Relaxed structures from a DFT study of the gas-phase ligand exchange TaCl5 + Al(N(CH3)2)3 → Ta(N(CH3)2)Cl4 + Al(N(CH3)2)2Cl

They can include metastable forms and fragments. Learned potentials proposed many of the starting structures.

A free molecule (2 C, 4 Cl, 6 H, 1 N and 1 Ta atoms, singlet), relaxed in ωB97X-D3(BJ):
14
pbc="F F F"
Ta -1.056 -0.122 1.202
C 0.119 -0.81 -1.419
H 0.078 -0.171 -2.316
H 1.004 -1.466 -1.474
H -0.779 -1.441 -1.396
N 0.194 0.022 -0.221
C 1.301 0.974 -0.197
H 2.255 0.441 -0.34
H 1.335 1.504 0.763
H 1.172 1.719 -1
Cl 0.02 0.086 3.235
Cl -0.912 -2.444 1.444
Cl -3.185 -0.452 0.365
Cl -1.547 2.159 1.353

The products' complex (1 Al, 6 C, 5 Cl, 18 H, 3 N and 1 Ta atoms, singlet), relaxed in ωB97X-D3(BJ):
34
pbc="F F F"
Ta 1.682 -0.39 1.714
Cl 1.113 0.741 -2.586
Cl 2.5 -2.421 2.45
Cl 2.359 1.057 3.383
Cl 3.615 0.012 0.513
Cl -0.318 -0.775 2.844
Al 0.042 0.221 -0.817
C -0.221 -2.432 0.188
H -0.611 -2.799 -0.773
H -1.056 -2.029 0.763
H 0.215 -3.275 0.747
N 0.817 -1.398 -0.067
C 1.802 -2.045 -0.98
H 2.534 -1.326 -1.35
H 1.268 -2.465 -1.846
H 2.324 -2.859 -0.452
C -2.337 0.528 -2.34
H -2.942 -0.319 -2.723
H -1.573 0.762 -3.094
H -3.015 1.401 -2.263
N -1.729 0.212 -1.059
C -2.742 -0.094 -0.071
H -3.433 0.759 0.087
H -3.364 -0.96 -0.374
H -2.303 -0.338 0.907
C -0.405 1.988 1.375
H -0.843 2.754 0.717
H -1.193 1.289 1.657
H -0.021 2.472 2.287
N 0.705 1.303 0.658
C 1.617 2.394 0.212
H 1.036 3.146 -0.343
H 2.397 2.015 -0.451
H 2.083 2.873 1.086

An intermediate (1 Al, 6 C, 5 Cl, 18 H, 3 N and 1 Ta atoms, singlet), relaxed in ωB97X-D3(BJ):
34
pbc="F F F"
Ta -2.56 -1.541 -0.657
Cl -3.43 -3.203 -1.992
Cl -3.274 0.061 -2.173
Cl -4.309 -1.228 0.764
Cl -1.49 -3.122 0.646
Cl -0.434 -1.556 -2.027
Al 0.376 -0.162 -0.42
C 0.186 2.026 -2.269
H -0.111 3.057 -1.985
H 0.8 2.107 -3.187
H -0.729 1.479 -2.548
N 0.905 1.345 -1.213
C 2.206 1.934 -0.969
H 2.818 1.971 -1.893
H 2.77 1.347 -0.229
H 2.129 2.974 -0.59
C -1.255 -0.234 1.881
H -2.241 -0.231 2.371
H -0.752 -1.184 2.074
H -0.648 0.574 2.317
N -1.408 0.002 0.417
C -1.918 1.394 0.286
H -1.946 1.712 -0.757
H -1.254 2.079 0.835
H -2.935 1.465 0.706
C 1.94 -2.43 0.486
H 1.653 -3.046 1.363
H 1.486 -2.896 -0.4
H 3.04 -2.507 0.379
N 1.512 -1.056 0.628
C 2.094 -0.42 1.791
H 1.798 -0.921 2.737
H 3.202 -0.423 1.757
H 1.78 0.635 1.87
